Relaxed surfaces of Ta2O5 (C2/c)

Miller indices refer to the conventional cell with roughly a = 12.8 Å, b = 4.8 Å, c = 5.5 Å, beta = 104.3°. A slab's termination, or an adsorbate's site, needn't be the most stable one. Unless it was free, the lattice is the bulk crystal's, which may come from another functional.

A (20-1) slab (30 O and 12 Ta atoms), relaxed in r2SCAN:
42
Lattice="4.8668 0 0 2.4334 7.3997 0 0 0 31.4921" pbc="T T F"
O 1.251 3.659 7.355
Ta 5.988 3.746 9.064
O 4.194 3.529 9.681
O 6.568 5.418 9.793
O 1.886 2.251 9.94
O 4.148 0.659 10.128
Ta 3.512 2.27 10.93
Ta 6.194 6.553 11.256
O 2.623 0.656 12.096
O 5.017 5.329 12.112
O 5.038 1.989 12.276
O 2.886 3.611 12.271
O 2.758 6.563 12.431
Ta 1.175 0.95 13.41
Ta 3.662 4.866 13.432
O 4.503 6.637 14.419
O 4.635 3.794 14.544
O 4.568 0.517 14.608
O 1.949 2.199 14.59
O 2.099 5.106 14.73
Ta 6.024 6.733 15.645
Ta 1.276 3.495 15.847
O 5.201 5.121 16.762
O 2.918 0.628 16.903
O 5.166 2.31 16.884
O 2.665 6.434 16.948
O 2.797 3.59 17.073
Ta 3.692 1.877 18.082
Ta 3.638 5.361 18.06
O 4.542 3.664 19.061
O 4.696 0.839 19.216
O 4.415 6.616 19.221
O 2.244 2.171 19.396
O 2.283 4.898 19.38
Ta 5.973 3.674 20.236
Ta 1.355 0.557 20.562
O 0.719 2.169 21.364
O 2.981 0.576 21.552
O 5.599 4.809 21.699
O 3.107 6.698 21.812
Ta 6.179 6.481 22.428
O 6.049 6.568 24.137

A (110) slab (30 O and 12 Ta atoms), relaxed in r2SCAN:
42
Lattice="5.5341 0 0 -1.5321 6.6829 0 0 0 27.5627" pbc="T T F"
O -0.246 4.698 7.346
O 0.287 1.045 7.46
Ta 0.193 2.883 7.955
O 2.735 0.623 8.395
O 1.871 3.096 8.535
Ta -0.441 6.202 8.568
O 4.534 2.74 9.314
O 3.532 5.586 9.441
Ta 2.876 1.831 9.856
O 0.727 5.272 9.902
O 1.084 1.003 10.296
Ta 2.288 5.215 10.938
O 3.891 0.684 11.004
O 2.539 3.374 11.057
O -0.159 2.973 12.012
Ta 0.168 1.093 12.084
O 4.066 5.658 12.086
O 1.305 5.414 12.722
O 1.715 1.072 13.056
Ta -0.483 4.379 13.243
O 4.487 0.863 13.593
O 3.517 3.642 13.97
Ta 2.953 0.126 14.32
O 0.755 3.433 14.507
O -0.367 5.774 14.841
Ta 2.302 3.413 15.479
O 2.406 5.531 15.476
O 2.629 1.532 15.551
O -0.069 1.131 16.506
O 4.113 3.821 16.559
Ta -1.35 5.973 16.625
O 1.386 3.502 17.266
Ta -0.406 2.674 17.706
O 0.211 5.916 17.661
O 2.94 5.603 18.122
O 3.47 1.765 18.249
O 0.599 1.409 19.027
Ta 1.378 4.986 18.994
O -0.265 3.882 19.168
Ta 2.277 1.623 19.608
O 2.183 3.461 20.102
O 1.184 6.49 20.217

A (021) slab (50 O and 20 Ta atoms), relaxed in r2SCAN:
70
Lattice="7.7896 0 0 0.5828 9.7083 0 0 0 28.261" pbc="T T F"
O 5.633 8.338 7.411
O 6.629 0.611 8.605
O 4.87 5.564 8.736
O 1.567 1.437 8.853
Ta 5.693 9.061 8.96
O 6.612 3.496 9.246
O 4.143 1.048 9.323
Ta 7.616 1.896 9.439
O 4.082 8.202 9.796
Ta 5.365 4.692 10.123
Ta 2.85 2.008 10.197
O 1.284 3.386 10.273
O 6.758 8.221 10.429
O 3.952 3.52 10.532
O 2.367 5.945 10.695
O 7.606 1.197 11.159
Ta 3.382 7.439 11.309
O 5.215 6.249 11.414
Ta 1.097 4.8 11.543
O 1.963 8.611 11.609
O 6.967 4.025 11.832
O 2.549 1.224 11.881
O 7.925 6.377 12.138
Ta 6.524 7.61 12.165
O 4.76 8.694 12.421
Ta 0.65 0.33 12.706
O 5.234 1.756 12.845
O 1.968 4.118 12.945
O 7.517 9.028 13.12
O 3.289 6.639 13.225
Ta 6.309 3.213 13.461
Ta 3.86 0.593 13.58
O 0.335 2.08 13.667
O 4.937 4.404 13.78
O 2.554 9.518 14.097
O 6.006 6.746 14.164
O 3.04 2.152 14.481
O 7.643 4.476 14.594
Ta 4.117 5.963 14.681
Ta 1.668 3.342 14.8
O 5.271 9.625 15.036
O 1.043 7.236 15.141
O 6.01 2.438 15.316
O 2.743 4.799 15.416
Ta 7.327 6.226 15.555
O 3.8 7.57 15.84
O 0.052 0.179 16.123
Ta 2.036 8.654 16.095
O 1.01 2.531 16.429
O 5.428 5.332 16.38
Ta 6.88 1.756 16.718
O 6.598 7.653 16.652
O 2.762 0.307 16.847
Ta 5.178 8.825 16.952
O 0.372 5.359 17.102
O 5.61 0.611 17.566
O 4.025 3.035 17.729
O 1.802 8.043 17.832
O 6.694 3.17 17.988
Ta 2.612 1.864 18.138
Ta 5.127 4.547 18.064
O 4.478 8.062 18.465
Ta 0.361 4.66 18.822
O 3.834 5.508 18.938
O 1.365 3.059 19.015
Ta 2.867 7.203 19.301
O 6.411 5.118 19.408
O 3.108 0.991 19.525
O 1.349 5.944 19.656
O 2.927 7.926 20.85

A (001) slab (20 O and 8 Ta atoms), relaxed in r2SCAN:
28
Lattice="4.8668 0 0 2.4334 6.4099 0 0 0 25.9164" pbc="T T F"
O 4.737 5.882 7.351
O 2.312 4.87 8.31
O 0.912 1.722 8.472
Ta 3.777 6.202 8.737
Ta 6.1 3.53 9.04
O 4.522 4.342 9.655
O 2.769 0.422 10.018
O 2.135 3.275 10.563
O 2.777 5.852 10.994
Ta 3.687 0.504 11.612
O 4.359 2.288 11.571
Ta 3.663 4.117 11.64
O 5.226 5.081 12.3
O 2.143 1.185 12.716
O 2.723 4.106 13.2
O 4.508 0.21 13.617
Ta 1.204 1.174 14.277
O 5.375 3.003 14.346
Ta 6.047 4.787 14.304
O 4.523 5.849 14.922
O 2.732 2.016 15.354
O 2.098 4.869 15.899
O 5.212 0.949 16.261
Ta 3.634 1.761 16.877
Ta 3.524 5.499 17.18
O 3.954 3.569 17.445
O 2.555 0.421 17.607
O 2.563 5.819 18.565

A (51-1) slab (50 O and 20 Ta atoms), relaxed in r2SCAN:
70
Lattice="7.3696 0 0 -1.8157 10.2348 0 0 0 28.8875" pbc="T T F"
O 0.169 1.751 6.769
Ta 0.225 1.393 8.437
O 2.273 1.696 8.472
O 5.59 1.252 8.565
O -1.658 9.686 8.867
Ta 3.899 1.439 9.287
O 1.633 9.793 9.508
O 4.516 3.342 9.758
O 0.347 2.919 9.85
O 3.444 8.083 10.084
O -0.347 7.782 10.279
Ta 5.211 8.642 10.377
Ta 1.437 8.322 10.651
O 3.773 1.499 11.237
O 5.199 10.2 11.372
O 2.547 3.946 11.45
Ta 0.813 3.293 11.618
Ta 4.448 3.476 11.586
O 1.797 6.752 11.827
O 6.244 2.542 12.028
O 5.211 5.093 12.092
O 1.033 9.42 12.095
O 4.856 7.723 12.297
O 1.352 1.681 12.492
Ta 3.142 0.842 13.058
Ta 6.712 0.881 13.07
O 4.994 0.267 13.22
O 0.556 4.462 13.183
O 3.851 2.678 13.504
Ta 5.132 6.423 13.533
Ta 1.49 6.276 13.592
O -0.415 6.763 13.673
O 3.258 5.529 14.032
O -1.436 9.796 14.063
O 1.935 7.957 14.349
O 6.862 2.117 14.539
O 2.862 0.278 14.824
O 5.539 4.545 14.855
O 1.842 3.31 15.215
Ta -0.063 3.798 15.295
Ta 3.665 3.65 15.354
O 4.946 7.395 15.384
O 0.871 5.611 15.704
O 3.803 9.806 15.667
Ta 2.085 9.193 15.817
Ta 5.655 9.232 15.83
O 0.075 8.392 16.395
O 3.941 2.35 16.591
O 0.394 0.653 16.792
O 3.586 4.98 16.796
O 2.553 7.531 16.86
O -0.37 3.322 17.061
Ta 4.348 6.597 17.302
Ta 0.614 6.781 17.27
O 6.25 6.128 17.437
O 1.782 10.108 17.515
O 5.023 8.574 17.65
Ta -0.01 1.751 18.236
Ta 3.585 1.431 18.511
O 1.774 2.292 18.608
O 5.352 1.991 18.804
O 1.08 7.154 19.037
O 4.281 6.732 19.129
O 7.164 0.28 19.379
Ta 4.898 8.635 19.6
O 3.084 0.388 20.021
O 3.207 8.822 20.322
O -0.846 8.377 20.416
Ta 1.202 8.681 20.451
O 1.258 8.322 22.119

A (112) slab (50 O and 20 Ta atoms), relaxed in r2SCAN:
70
Lattice="6.8563 0 0 -2.218 10.9749 0 0 0 26.5312" pbc="T T F"
O 1.117 4.155 7.554
O -0.62 6.357 7.64
O 2.791 1.497 7.677
O 4.523 4.064 7.695
O -0.233 1.332 7.943
Ta 2.768 3.403 8.01
Ta -0.622 4.833 8.44
Ta 3.044 0.376 9.193
O 1.06 9.532 9.151
Ta 6.46 1.231 9.665
O 2.619 3.507 9.78
O 0.762 5.704 9.85
O -0.989 8.018 9.793
O 4.129 10.224 9.816
O 4.506 1.229 9.878
O 0.005 3.153 10.019
O 2.865 7.691 9.959
O 5.067 5.169 10.092
Ta 0.877 7.628 10.052
O 1.57 0.77 10.262
Ta 4.316 8.627 10.705
Ta 1.224 4.123 11.295
O 2.723 5.222 11.834
O 0.737 7.749 11.836
Ta 4.624 5.167 11.87
O 6.368 1.049 12.018
O -1.104 9.704 12.09
O 1.609 2.603 12.24
O 4.541 3.203 12.179
O 4.971 7.11 12.173
O 3.149 9.176 12.252
O 3.413 0.584 12.416
O -0.21 4.754 12.428
Ta 1.478 0.611 12.492
Ta 4.877 1.638 13.099
Ta -0.547 8.15 13.432
Ta 2.852 9.177 14.039
O 4.54 5.035 14.104
O 0.917 9.204 14.115
O 1.181 0.612 14.279
O 2.721 7.185 14.291
O 5.434 0.084 14.441
O 6.215 2.678 14.359
O -0.211 6.585 14.352
O 4.818 8.739 14.513
O 3.593 2.039 14.695
Ta -0.293 4.621 14.661
O 1.607 4.566 14.697
Ta 3.106 5.666 15.236
Ta 0.014 1.161 15.826
O 2.76 9.018 16.269
O -0.736 4.619 16.439
Ta 3.453 2.16 16.479
O 4.325 6.635 16.512
O 1.465 2.097 16.572
O 5.319 1.77 16.738
O 3.568 4.084 16.682
O -0.176 8.559 16.653
O -2.017 10.539 16.716
O 1.711 6.281 16.751
Ta 4.726 8.557 16.866
Ta 1.286 9.412 17.338
O 3.27 0.256 17.38
Ta 4.952 4.955 18.091
Ta 1.562 6.385 18.521
O 4.563 8.456 18.588
O -0.193 5.724 18.836
O 4.95 3.431 18.891
O 1.539 8.291 18.854
O 3.213 5.633 18.977

A (11-3) slab (60 O and 24 Ta atoms), relaxed in r2SCAN:
84
Lattice="6.8563 0 0 -0.4377 14.2338 0 0 0 27.7491" pbc="T T F"
O 0.551 12.359 7.375
O 4.88 13.393 8.185
O 5.456 10.482 8.646
Ta 6.385 12.23 8.743
O 2.723 1.136 8.907
O 2.99 3.973 8.906
Ta 3.307 13.787 9.1
O 2.447 12.167 9.263
O 0.359 3.193 9.811
Ta 2.295 2.786 9.932
O 0.397 10.971 10.216
O 0.069 13.6 10.172
Ta 5.632 9.673 10.36
O 0.081 8.258 10.473
Ta 5.651 3.8 10.74
O 4.808 5.457 10.67
O 4.349 8.215 10.69
O 4.316 2.456 10.806
O 3.979 13.945 10.769
O 4.159 10.883 10.929
Ta 2.277 11.114 10.947
O 2.251 3.728 11.712
O 2.287 0.954 11.758
O 1.96 9.518 11.843
O 2.185 6.775 11.882
Ta 4.111 6.878 11.964
Ta 0.297 14.01 11.965
O 1.831 12.439 12.166
O 6.188 0.99 12.29
Ta 0.789 8.018 12.256
Ta 4.221 0.933 12.375
O 6.252 3.936 12.421
O 6.122 9.719 12.392
O 6.119 6.728 12.607
O 6.082 12.505 12.614
O 4.081 5.189 13.342
Ta 2.552 3.947 13.495
O 3.957 2.384 13.646
O 3.999 7.923 13.586
O 3.554 13.83 13.597
O 3.767 11.133 13.724
Ta 5.68 11.06 13.706
O 1.159 5.151 14.025
Ta 6.103 5.224 14.043
O 0.97 13.9 14.103
O 1.373 2.454 14.153
O 0.928 8.361 14.163
Ta 2.375 12.337 14.254
O 0.846 11.096 14.407
O 5.701 3.779 15.135
O 5.664 9.556 15.142
O 5.531 12.348 15.328
Ta 1.143 1.117 15.375
O 5.661 6.566 15.357
O 6.032 1.06 15.459
Ta 4.138 8.267 15.493
O 3.096 3.845 15.583
Ta 4.63 2.274 15.784
Ta 0.815 9.406 15.785
O 2.967 6.766 15.907
O 2.741 9.509 15.867
O 3.078 1.096 15.991
O 2.676 12.557 16.038
Ta 2.65 5.171 16.802
O 0.767 5.401 16.82
O 0.611 13.828 16.944
O 0.948 2.339 16.98
Ta 6.132 12.484 17.009
O 0.578 8.069 17.059
O 0.119 10.828 17.079
O 4.845 8.027 17.277
Ta 6.151 6.611 17.389
O 4.53 5.313 17.533
O 4.858 2.684 17.577
Ta 2.632 13.498 17.817
O 4.568 13.091 17.938
O 2.48 4.118 18.486
Ta 1.62 2.497 18.649
O 2.641 0.915 18.842
O 1.936 12.312 18.843
Ta 5.398 4.054 19.006
O 6.327 5.802 19.103
O 0.046 2.892 19.564
O 4.375 3.926 20.374
